Relaxed structures from a DFT study of an O vacancy near the interface of orthorhombic Hf0.5Zr0.5O2(100) on amorphous SiO2

They can include metastable forms and reference structures, such as a clean host or a free molecule. Learned potentials proposed many of the starting structures, and made any amorphous part.

A periodic cell (Hf25O173Si37Zr25, charge +2), relaxed in r2SCAN:
260
Lattice="11.3069 0 0 0.0483 11.343 0 0 0 25.8547" pbc="T T T"
O 9.679 7.98 0.015
O 6.712 1.059 0.148
O 2.881 5.999 0.126
O 11.175 10.264 0.051
O 9.285 1.85 0.25
O 4.962 7.632 0.218
O 0.345 6.773 0.311
O 7.266 8.835 0.26
O 4.866 4.098 0.403
O 2.438 10.903 0.375
Zr 2.414 1.829 0.95
Zr 9.101 4.106 0.922
Hf 1.094 4.961 0.915
Hf 3.554 9.268 1.01
Zr 11.274 8.593 1.2
Hf 5.904 2.758 1.348
Zr 4.63 5.825 1.28
Zr 6.811 10.687 1.263
Hf 10.442 0.598 1.431
Hf 8.216 7.385 1.396
O 4.236 1.589 1.801
O 10.905 3.683 1.821
O 8.777 10.728 1.753
O 6.58 6.179 1.858
O 1.857 8.44 1.863
O 7.671 3.312 2.422
O 2.013 3.397 2.444
O 5.294 10.087 2.405
O 0.907 1.083 2.486
O 3.174 5.578 2.644
O 8.882 5.593 2.585
O 9.886 7.918 2.567
O 6.475 1.012 2.744
O 4.151 7.906 2.652
O 11.016 10.225 2.702
O 0.679 6.136 2.947
O 5.265 4.02 3.01
O 7.459 8.658 2.979
O 9.765 1.613 3.114
O 2.983 10.736 3.081
Zr 4.578 0.504 3.622
Zr 0.238 2.844 3.606
Zr 7.037 5.104 3.633
Zr 2.398 7.328 3.595
Zr 9.238 9.689 3.719
Hf 7.93 1.798 4.012
Hf 3.402 4.072 4.002
Hf 10.28 6.294 4.008
Hf 5.619 8.591 3.955
Hf 1.226 10.884 3.997
O 3.464 1.981 4.493
O 10.299 4.226 4.527
O 5.795 6.522 4.48
O 1.219 8.784 4.506
O 8.062 11.09 4.543
O 0.476 1.285 5.091
O 7.275 3.541 5.063
O 2.732 5.809 5.123
O 9.547 8.081 5.062
O 5.032 10.33 5.05
O 1.642 3.559 5.228
O 8.428 5.823 5.229
O 6.145 1.286 5.336
O 3.923 8.08 5.283
O 10.683 10.375 5.296
O 4.662 4.249 5.724
O 0.144 6.504 5.741
O 6.934 8.806 5.69
O 9.137 1.993 5.785
O 2.417 11.07 5.771
Zr 2.281 1.802 6.286
Zr 9.077 4.071 6.28
Zr 4.551 6.339 6.259
Zr 0.062 8.619 6.27
Zr 6.814 10.875 6.289
Hf 10.338 0.609 6.631
Hf 5.839 2.868 6.642
Hf 1.348 5.13 6.643
Hf 8.095 7.424 6.578
Hf 3.599 9.665 6.635
O 6.389 6.255 7.145
O 1.907 8.485 7.135
O 4.112 1.738 7.209
O 10.918 3.979 7.2
O 8.654 10.811 7.191
O 9.857 7.95 7.643
O 0.792 1.135 7.727
O 7.593 3.43 7.73
O 3.131 5.641 7.713
O 5.353 10.226 7.685
O 8.758 5.674 7.85
O 1.987 3.38 7.899
O 4.235 7.976 7.943
O 11.03 10.209 7.874
O 6.495 1.136 7.979
O 5.236 3.957 8.429
O 0.738 6.26 8.381
O 7.468 8.546 8.368
O 2.988 10.814 8.411
O 9.724 1.747 8.458
Zr 4.688 0.615 8.945
Zr 0.148 2.861 8.911
Zr 6.894 5.261 8.918
Zr 2.476 7.407 8.903
Zr 9.197 9.711 8.881
Hf 10.167 6.41 9.152
Hf 1.155 10.897 9.25
Hf 7.858 1.951 9.318
Hf 3.435 4.075 9.289
Hf 5.657 8.675 9.341
O 1.265 8.815 9.678
O 5.629 6.592 9.798
O 10.354 4.37 9.884
O 3.476 1.971 9.998
O 8.28 11.293 9.987
O 9.591 8.105 10.21
O 2.716 5.796 10.303
O 5.062 10.446 10.286
O 0.446 1.282 10.424
O 7.252 3.731 10.411
O 8.365 6.009 10.396
O 10.679 10.32 10.42
O 1.56 3.534 10.457
O 6.134 1.475 10.62
O 3.904 8.189 10.775
O 6.963 8.947 10.985
O 4.592 4.268 11.096
O 0.029 6.512 11.092
O 2.224 10.963 11.128
O 9.096 2.254 11.15
Zr 9.015 4.318 11.427
Zr 0.137 8.55 11.393
Zr 2.218 1.702 11.54
Hf 9.786 0.416 11.56
Zr 4.417 6.363 11.62
Hf 1.208 5.019 11.728
Zr 6.631 10.985 11.688
Hf 8.211 7.653 11.871
Hf 5.945 3.064 12.115
O 6.419 6.242 12.276
Hf 3.292 9.688 12.273
O 1.752 8.466 12.4
O 8.337 11.048 12.581
O 10.741 4.148 12.702
O 2.554 6.033 12.84
O 9.844 8.677 12.774
O 8.897 5.934 12.941
O 3.474 0.942 12.953
O 2.105 3.371 12.977
O 6.045 1.275 13.142
O 5.165 10.353 13.131
O 7.645 3.794 13.218
O 10.847 11.065 13.166
O 4.626 7.334 13.542
O 4.673 3.51 13.601
O 7.278 8.204 13.608
Si 6.189 7.053 13.736
Si 4.777 0.48 13.827
Si 10.284 9.759 13.967
Si 8.028 5.139 14.058
Si 3.193 3.531 14.232
O 2.797 9.92 14.222
Si 10.874 4.372 14.311
O 0.575 5.622 14.399
Si 2.17 6.138 14.449
O 0.254 9.064 14.674
O 6.839 5.92 14.807
O 11.225 2.926 14.861
O 2.988 4.918 15.078
O 9.129 9.807 15.102
O 9.382 4.931 15.156
O 2.254 7.504 15.237
Si 1.809 9.078 15.156
O 2.856 2.395 15.347
O 4.72 0.674 15.435
O 0.377 0.443 15.96
Si 11.148 1.94 16.159
Si 4.032 1.873 16.333
O 9.6 7.455 16.309
O 9.569 1.829 16.492
O 5.036 3.148 16.506
Si 9.198 9.062 16.543
Si 9.595 5.91 16.703
O 1.721 9.662 16.682
Si 0.506 10.631 17.133
O 10.934 5.172 17.185
O 0.618 2.755 17.322
O 7.483 3.074 17.328
O 7.769 9.143 17.328
O 10.412 9.796 17.337
Si 5.998 3.542 17.74
O 8.473 5.561 17.748
O 3.547 1.479 17.836
Si 8.758 2.243 17.827
O 6.016 5.126 18.12
Si 11.163 3.873 18.2
O 0.703 0.123 18.496
O 8.305 0.924 18.613
O 9.756 3.216 18.684
Si 7.098 8.909 18.818
Si 7.307 5.798 18.864
O 5.535 2.669 19.015
O 5.497 9.034 19.141
O 7.38 7.363 19.168
Si 4.169 1.847 19.315
O 0.754 4.326 19.418
O 1.373 6.906 19.694
O 7.836 9.953 19.798
O 0.673 9.395 19.933
Si 8.51 0.042 19.955
Si 0.346 10.959 19.984
O 4.548 0.488 20.076
O 7.523 5.049 20.275
O 10.101 11.161 20.256
O 3.29 2.697 20.396
Si 1.243 5.467 20.426
O 3.15 8.757 20.457
Si 1.611 8.266 20.553
Si 4.76 8.812 20.596
O 2.696 5.136 21.009
O 1.072 0.424 21.126
O 7.932 0.875 21.183
O 5.145 4.35 21.165
O 5.263 7.457 21.326
Si 3.634 3.915 21.447
Si 6.665 4.629 21.597
O 5.196 9.973 21.648
Si 4.686 0.17 21.668
O 0.202 5.577 21.66
O 1.048 8.015 22.062
O 7.332 3.284 22.167
O 3.297 0.324 22.43
O 5.706 1.176 22.419
Si 7.235 1.692 22.353
Si 1.732 0.624 22.573
O 6.595 5.779 22.741
Si 0.461 6.689 22.817
Si 5.531 7.003 22.86
O 3.461 3.652 23.046
O 1.463 2.117 23.145
O 4.156 6.64 23.63
O 8.029 1.393 23.741
O 10.416 6.806 23.686
O 6.216 8.195 23.743
O 1.206 10.918 23.681
O 1.643 6.255 23.813
Si 2.563 2.84 24.129
Si 2.877 6.931 24.622
O 3.342 1.727 24.993
O 2.715 8.464 25.123
Si 7.903 1.889 25.248
Si 5.898 8.659 25.238
Si 10.193 6.444 25.264
Si 1.125 11.093 25.267
O 1.885 3.578 25.472
O 10.684 4.791 25.507
O 7.427 3.394 25.628
O 5.215 10.084 25.619
O 0.587 1.219 25.8
O 8.639 5.892 25.812

A periodic cell (Hf25O173Si37Zr25, charge +1, net moment 1 μB), relaxed in r2SCAN:
260
Lattice="11.3069 0 0 0.0483 11.343 0 0 0 25.8547" pbc="T T T"
O 11.182 10.258 0.031
O 6.73 1.035 0.126
O 2.857 5.995 0.136
O 9.297 1.834 0.249
O 4.925 7.642 0.217
O 0.328 6.754 0.302
O 7.247 8.822 0.256
O 4.871 4.09 0.395
O 2.44 10.91 0.381
Zr 2.421 1.823 0.944
Zr 9.103 4.084 0.92
Hf 1.08 4.948 0.929
Hf 3.538 9.275 1.049
Zr 11.279 8.582 1.172
Hf 5.911 2.744 1.334
Zr 4.626 5.822 1.268
Zr 6.822 10.679 1.267
Hf 10.455 0.585 1.43
Hf 8.218 7.371 1.384
O 8.79 10.71 1.739
O 4.248 1.567 1.783
O 10.906 3.654 1.82
O 6.579 6.169 1.843
O 1.843 8.422 1.881
O 7.681 3.291 2.41
O 2.021 3.384 2.439
O 5.311 10.069 2.412
O 0.923 1.065 2.483
O 9.901 7.899 2.546
O 8.883 5.579 2.573
O 4.148 7.896 2.65
O 6.486 0.999 2.732
O 3.201 5.561 2.65
O 11.027 10.209 2.692
O 0.69 6.095 2.933
O 5.282 3.986 3.003
O 7.475 8.64 2.968
O 9.777 1.59 3.112
O 2.995 10.701 3.059
Zr 4.591 0.487 3.619
Zr 0.254 2.823 3.611
Zr 7.044 5.085 3.627
Zr 2.407 7.307 3.606
Zr 9.256 9.667 3.714
Hf 7.944 1.779 4.012
Hf 3.419 4.05 4.003
Hf 10.291 6.272 4
Hf 5.632 8.573 3.951
Hf 1.238 10.861 3.996
O 3.472 1.955 4.48
O 10.311 4.203 4.515
O 5.806 6.503 4.459
O 1.228 8.767 4.504
O 8.074 11.068 4.527
O 9.562 8.062 5.048
O 5.044 10.314 5.042
O 0.487 1.265 5.091
O 7.291 3.521 5.053
O 2.744 5.785 5.118
O 1.657 3.536 5.22
O 8.45 5.799 5.213
O 6.161 1.263 5.324
O 3.927 8.062 5.257
O 10.699 10.357 5.299
O 4.677 4.222 5.712
O 0.161 6.485 5.721
O 6.947 8.786 5.672
O 9.15 1.966 5.784
O 2.431 11.053 5.756
Zr 2.285 1.783 6.296
Zr 9.095 4.047 6.279
Zr 4.569 6.324 6.255
Zr 0.067 8.601 6.279
Zr 6.842 10.856 6.286
Hf 5.854 2.844 6.641
Hf 1.358 5.109 6.642
Hf 8.114 7.402 6.57
Hf 3.617 9.65 6.618
Hf 10.359 0.589 6.653
O 6.417 6.212 7.106
O 1.92 8.476 7.122
O 4.124 1.71 7.2
O 10.933 3.946 7.184
O 8.678 10.783 7.186
O 9.879 7.921 7.634
O 0.816 1.111 7.74
O 7.614 3.406 7.721
O 3.147 5.62 7.692
O 5.372 10.208 7.664
O 8.767 5.659 7.839
O 1.993 3.361 7.887
O 4.269 7.948 7.865
O 11.049 10.193 7.894
O 6.518 1.116 7.968
O 7.496 8.528 8.323
O 5.251 3.924 8.412
O 0.746 6.231 8.365
O 3.007 10.772 8.411
O 9.743 1.715 8.468
Zr 0.15 2.848 8.938
Zr 6.928 5.22 8.906
Zr 2.508 7.407 8.875
Zr 9.219 9.684 8.894
Zr 4.715 0.594 8.95
Hf 10.189 6.349 9.162
Hf 7.879 1.935 9.335
Hf 3.44 4.037 9.271
Hf 5.684 8.666 9.281
Hf 1.191 10.859 9.293
O 5.639 6.571 9.693
O 1.255 8.777 9.675
O 10.262 4.311 9.825
O 3.488 1.939 9.991
O 8.312 11.279 9.978
O 2.721 5.772 10.247
O 9.619 8.065 10.202
O 5.114 10.412 10.253
O 0.468 1.241 10.443
O 1.578 3.514 10.45
O 7.26 3.715 10.404
O 8.38 5.981 10.43
O 10.698 10.286 10.452
O 6.139 1.438 10.591
O 3.853 8.165 10.587
O 7.019 8.932 10.907
O 4.609 4.266 11.063
O 0.037 6.45 11.083
O 9.04 2.219 11.204
O 2.294 10.901 11.181
Zr 0.147 8.496 11.397
Zr 8.997 4.307 11.512
Zr 4.43 6.379 11.472
Hf 9.811 0.398 11.587
Zr 2.25 1.663 11.56
Zr 6.656 10.953 11.667
Hf 1.291 5.014 11.751
Hf 8.239 7.636 11.866
Hf 5.947 3.054 12.106
O 6.378 6.429 12.154
O 1.763 8.35 12.406
Hf 3.343 9.534 12.361
O 10.858 3.956 12.457
O 8.36 10.98 12.564
O 2.756 5.985 12.807
O 9.862 8.645 12.781
O 2.196 3.346 12.948
O 3.531 1.028 12.994
O 6.127 1.272 13.121
O 8.823 5.923 13.062
O 5.168 10.397 13.127
O 7.502 3.899 13.218
O 4.567 7.727 13.224
O 10.836 11.039 13.209
O 7.265 8.335 13.538
O 4.729 3.504 13.616
Si 6.082 7.281 13.576
Si 4.841 0.529 13.821
O 0.695 5.46 14.021
Si 10.262 9.725 13.992
Si 10.961 4.138 14.103
Si 3.247 3.502 14.229
Si 7.8 5.239 14.177
O 2.764 9.863 14.254
Si 2.213 6.076 14.37
O 0.14 2.68 14.629
O 6.45 6.07 14.617
O 0.227 9.008 14.69
O 3.002 4.886 15.08
O 9.115 9.778 15.136
O 2.218 7.426 15.194
Si 1.77 9.008 15.18
O 4.834 0.718 15.436
O 2.945 2.389 15.374
O 8.591 5.093 15.578
O 0.415 0.362 15.972
Si 11.231 1.889 16.039
Si 4.143 1.909 16.348
O 9.635 1.858 16.36
O 9.502 7.456 16.418
O 5.117 3.207 16.553
Si 9.157 9.05 16.596
O 1.682 9.559 16.72
Si 9.397 5.882 16.764
O 10.818 5.091 16.944
O 0.678 2.776 17.17
Si 0.494 10.578 17.16
O 7.56 3.075 17.342
O 7.728 9.188 17.391
O 10.38 9.794 17.377
Si 8.847 2.216 17.732
O 3.664 1.484 17.846
Si 6.106 3.591 17.778
Si 11.177 3.89 18.023
O 6.189 5.167 18.18
O 8.733 5.657 18.2
O 0.701 0.094 18.513
O 8.394 0.881 18.503
O 9.862 3.133 18.614
Si 7.056 8.967 18.877
O 5.607 2.733 19.056
Si 7.391 5.864 19.057
O 0.752 4.417 19.236
O 5.443 9.073 19.168
Si 4.258 1.876 19.326
O 7.333 7.443 19.307
O 1.348 6.942 19.673
O 7.754 10.056 19.847
Si 8.499 0.115 19.923
O 0.607 9.403 19.995
Si 0.311 10.973 20.003
O 4.656 0.528 20.099
Si 1.209 5.474 20.341
O 10.07 11.191 20.294
O 3.321 2.696 20.383
O 7.514 5.129 20.48
O 3.1 8.779 20.475
Si 1.567 8.273 20.57
Si 4.71 8.82 20.614
O 2.653 5.121 20.941
O 1.055 0.443 21.132
O 7.929 1.068 21.078
O 5.113 4.391 21.205
O 5.209 7.459 21.343
Si 3.601 3.93 21.432
O 0.188 5.546 21.603
Si 4.705 0.18 21.687
Si 6.604 4.661 21.729
O 5.134 9.965 21.684
O 1.021 7.976 22.075
O 7.245 3.316 22.321
O 3.3 0.407 22.399
Si 7.251 1.712 22.367
O 5.76 1.108 22.483
Si 1.728 0.647 22.568
Si 0.432 6.631 22.792
O 6.494 5.801 22.875
Si 5.456 7.045 22.891
O 3.408 3.677 23.031
O 1.427 2.127 23.155
O 4.071 6.703 23.637
O 8.092 1.367 23.723
O 10.383 6.741 23.66
O 6.155 8.248 23.743
O 1.241 10.918 23.674
O 1.596 6.22 23.823
Si 2.539 2.85 24.127
Si 2.802 6.943 24.645
O 3.334 1.734 24.974
Si 7.926 1.864 25.232
O 2.629 8.467 25.165
Si 10.18 6.418 25.25
Si 5.865 8.675 25.252
Si 1.137 11.088 25.26
O 1.877 3.573 25.48
O 10.678 4.768 25.508
O 7.438 3.368 25.611
O 5.191 10.097 25.647
O 0.592 1.213 25.795
O 8.633 5.871 25.807
O 9.671 7.965 25.843

A periodic cell (Hf25O173Si37Zr25), relaxed in r2SCAN:
260
Lattice="11.3069 0 0 0.0483 11.343 0 0 0 25.8547" pbc="T T T"
O 11.183 10.249 0.047
O 2.865 5.987 0.119
O 6.722 1.044 0.17
O 4.937 7.641 0.218
O 9.298 1.848 0.272
O 0.348 6.761 0.284
O 7.26 8.826 0.251
O 4.871 4.095 0.397
O 2.443 10.904 0.376
Zr 9.107 4.093 0.94
Hf 1.092 4.961 0.949
Zr 2.414 1.824 0.952
Hf 3.545 9.27 1.04
Zr 11.283 8.573 1.186
Zr 4.628 5.824 1.276
Zr 6.823 10.671 1.288
Hf 10.455 0.588 1.445
Hf 5.904 2.756 1.357
Hf 8.22 7.373 1.385
O 8.79 10.723 1.75
O 4.243 1.577 1.786
O 10.912 3.667 1.828
O 6.582 6.178 1.845
O 1.853 8.428 1.872
O 7.678 3.298 2.422
O 2.021 3.386 2.444
O 5.297 10.07 2.408
O 0.925 1.069 2.478
O 9.894 7.906 2.55
O 3.173 5.569 2.632
O 8.886 5.588 2.579
O 4.154 7.892 2.65
O 11.026 10.213 2.704
O 6.476 0.999 2.757
O 0.684 6.12 2.924
O 5.274 4.021 2.999
O 7.472 8.668 2.954
O 9.776 1.601 3.115
O 2.993 10.716 3.058
Zr 4.58 0.495 3.631
Zr 0.253 2.833 3.622
Zr 7.055 5.096 3.643
Zr 2.413 7.324 3.62
Zr 9.261 9.673 3.731
Hf 7.942 1.79 4.028
Hf 3.414 4.071 4.007
Hf 10.296 6.284 4.017
Hf 5.637 8.581 3.956
Hf 1.239 10.872 4.006
O 3.494 1.985 4.475
O 10.32 4.22 4.513
O 5.821 6.519 4.467
O 1.229 8.782 4.501
O 8.092 11.077 4.548
O 7.284 3.533 5.043
O 5.058 10.324 5.041
O 0.493 1.275 5.07
O 2.76 5.808 5.115
O 9.565 8.072 5.056
O 1.664 3.555 5.221
O 8.465 5.805 5.226
O 6.18 1.268 5.35
O 3.934 8.081 5.255
O 10.703 10.37 5.321
O 4.672 4.247 5.715
O 0.185 6.51 5.714
O 6.959 8.79 5.666
O 2.454 11.076 5.744
O 9.165 1.993 5.777
Zr 2.286 1.806 6.305
Zr 9.111 4.059 6.301
Zr 4.588 6.349 6.28
Zr 0.076 8.612 6.3
Zr 6.847 10.853 6.3
Hf 5.822 2.87 6.638
Hf 8.122 7.404 6.6
Hf 3.632 9.674 6.624
Hf 10.362 0.619 6.667
Hf 1.383 5.133 6.659
O 6.435 6.198 7.13
O 1.935 8.52 7.124
O 4.118 1.72 7.193
O 10.953 4.003 7.177
O 8.662 10.864 7.247
O 9.892 7.931 7.644
O 0.817 1.137 7.679
O 7.592 3.418 7.679
O 3.173 5.646 7.702
O 5.381 10.231 7.678
O 4.3 7.968 7.847
O 2.016 3.398 7.903
O 8.766 5.661 7.867
O 11.025 10.219 7.908
O 6.476 1.134 7.978
O 7.519 8.582 8.284
O 5.264 3.912 8.45
O 0.775 6.252 8.355
O 3.029 10.803 8.413
O 9.739 1.819 8.458
Zr 2.547 7.42 8.892
Zr 9.219 9.705 8.942
Zr 4.665 0.65 9.015
Zr 0.196 2.904 8.969
Zr 6.948 5.193 8.955
Hf 7.842 1.907 9.222
Hf 10.229 6.34 9.183
Hf 5.704 8.727 9.274
Hf 1.202 10.86 9.269
Hf 3.432 4.045 9.359
O 5.745 6.635 9.676
O 1.279 8.774 9.662
O 10.25 4.299 9.849
O 3.473 2.001 9.996
O 8.402 0.091 10.051
O 9.652 8.075 10.196
O 0.477 1.232 10.25
O 2.788 5.826 10.29
O 5.138 10.462 10.293
O 1.571 3.582 10.531
O 7.527 3.572 10.456
O 8.388 5.995 10.454
O 3.922 8.225 10.52
O 10.742 10.255 10.468
O 6.172 1.467 10.62
O 7.15 9.058 10.814
O 4.769 4.338 11.039
O 0.067 6.477 11.021
O 2.249 10.93 11.178
Zr 0.218 8.497 11.428
Zr 4.497 6.466 11.465
Zr 2.109 1.705 11.643
Zr 9.098 4.415 11.638
Hf 9.97 0.329 11.715
Zr 6.718 11.009 11.706
Hf 8.273 7.676 11.826
Hf 1.364 5.208 11.974
O 9.492 2.305 12.092
Hf 5.963 3.11 12.173
O 6.433 6.533 12.168
O 1.903 8.3 12.327
Hf 3.377 9.628 12.351
O 10.954 4.16 12.515
O 8.431 11.011 12.601
O 9.925 8.472 12.824
Si 11.044 2.561 12.925
O 3.114 5.933 12.894
O 3.52 1.056 12.977
O 2.166 3.419 13.033
O 8.844 6.001 13.076
O 5.202 10.473 13.136
O 6.151 1.331 13.166
O 7.467 4.026 13.237
O 4.646 7.904 13.165
O 10.974 10.72 13.187
O 7.309 8.493 13.46
Si 6.137 7.432 13.561
O 4.698 3.522 13.657
Si 4.832 0.599 13.82
O 0.872 6.003 13.791
Si 10.361 9.488 14.056
Si 7.826 5.341 14.197
O 2.718 9.965 14.205
Si 3.214 3.597 14.3
Si 2.341 6.226 14.378
O 10.899 2.476 14.524
O 6.531 6.257 14.646
O 0.326 8.816 14.784
O 2.938 4.948 15.17
Si 1.883 9.027 15.213
O 9.198 9.676 15.163
O 2.575 7.552 15.251
O 4.797 0.755 15.441
O 2.903 2.433 15.4
O 8.659 5.064 15.543
O 0.312 0.3 15.934
Si 10.999 1.789 15.967
Si 4.094 1.93 16.359
O 9.466 1.639 16.468
O 9.494 7.419 16.48
O 5.073 3.222 16.586
Si 9.196 9.007 16.651
O 1.759 9.634 16.732
Si 9.413 5.836 16.77
O 0.525 2.733 16.995
O 10.834 5.116 17.032
Si 0.507 10.578 17.157
O 7.515 3.085 17.398
O 7.764 9.193 17.438
O 10.429 9.739 17.425
Si 8.759 2.171 17.81
Si 6.056 3.594 17.813
O 3.625 1.482 17.859
Si 11.155 3.828 17.978
O 6.123 5.168 18.225
O 8.672 5.588 18.17
O 0.705 0.116 18.501
O 8.239 0.897 18.64
O 9.845 3.081 18.611
Si 7.066 8.932 18.905
O 5.564 2.723 19.087
Si 7.37 5.83 19.062
O 0.774 4.279 19.212
O 5.446 9.025 19.167
Si 4.223 1.855 19.339
O 7.356 7.409 19.325
O 1.266 6.864 19.624
O 0.666 9.388 19.94
O 7.728 10 19.922
Si 8.475 0.057 19.99
Si 0.318 10.948 19.976
O 4.629 0.498 20.098
O 10.066 11.111 20.238
Si 1.18 5.389 20.295
O 3.296 2.661 20.415
O 3.1 8.627 20.434
O 7.499 5.087 20.487
Si 1.544 8.194 20.512
Si 4.7 8.752 20.602
O 2.642 5.103 20.9
O 1.014 0.418 21.138
O 7.99 0.963 21.213
O 5.09 4.375 21.228
O 5.252 7.42 21.345
Si 3.575 3.917 21.435
O 0.186 5.466 21.588
Si 4.67 0.14 21.683
Si 6.59 4.622 21.737
O 5.059 9.915 21.676
O 0.971 7.923 22.012
O 7.212 3.261 22.317
O 3.269 0.391 22.395
Si 7.229 1.66 22.416
O 5.741 1.044 22.488
Si 1.697 0.632 22.569
Si 0.425 6.578 22.761
O 6.504 5.76 22.89
Si 5.478 7.015 22.898
O 3.362 3.683 23.034
O 1.4 2.113 23.157
O 4.084 6.688 23.631
O 10.386 6.702 23.647
O 6.175 8.224 23.746
O 1.219 10.904 23.681
O 8.06 1.351 23.78
O 1.608 6.216 23.791
Si 2.509 2.842 24.132
Si 2.807 6.933 24.629
O 3.315 1.729 24.969
O 2.647 8.459 25.147
Si 10.19 6.413 25.248
Si 5.878 8.671 25.25
Si 7.916 1.871 25.278
Si 1.131 11.081 25.268
O 1.862 3.569 25.49
O 10.685 4.771 25.524
O 7.431 3.378 25.634
O 5.203 10.094 25.637
O 0.586 1.206 25.795
O 8.637 5.871 25.808
O 9.682 7.958 25.839
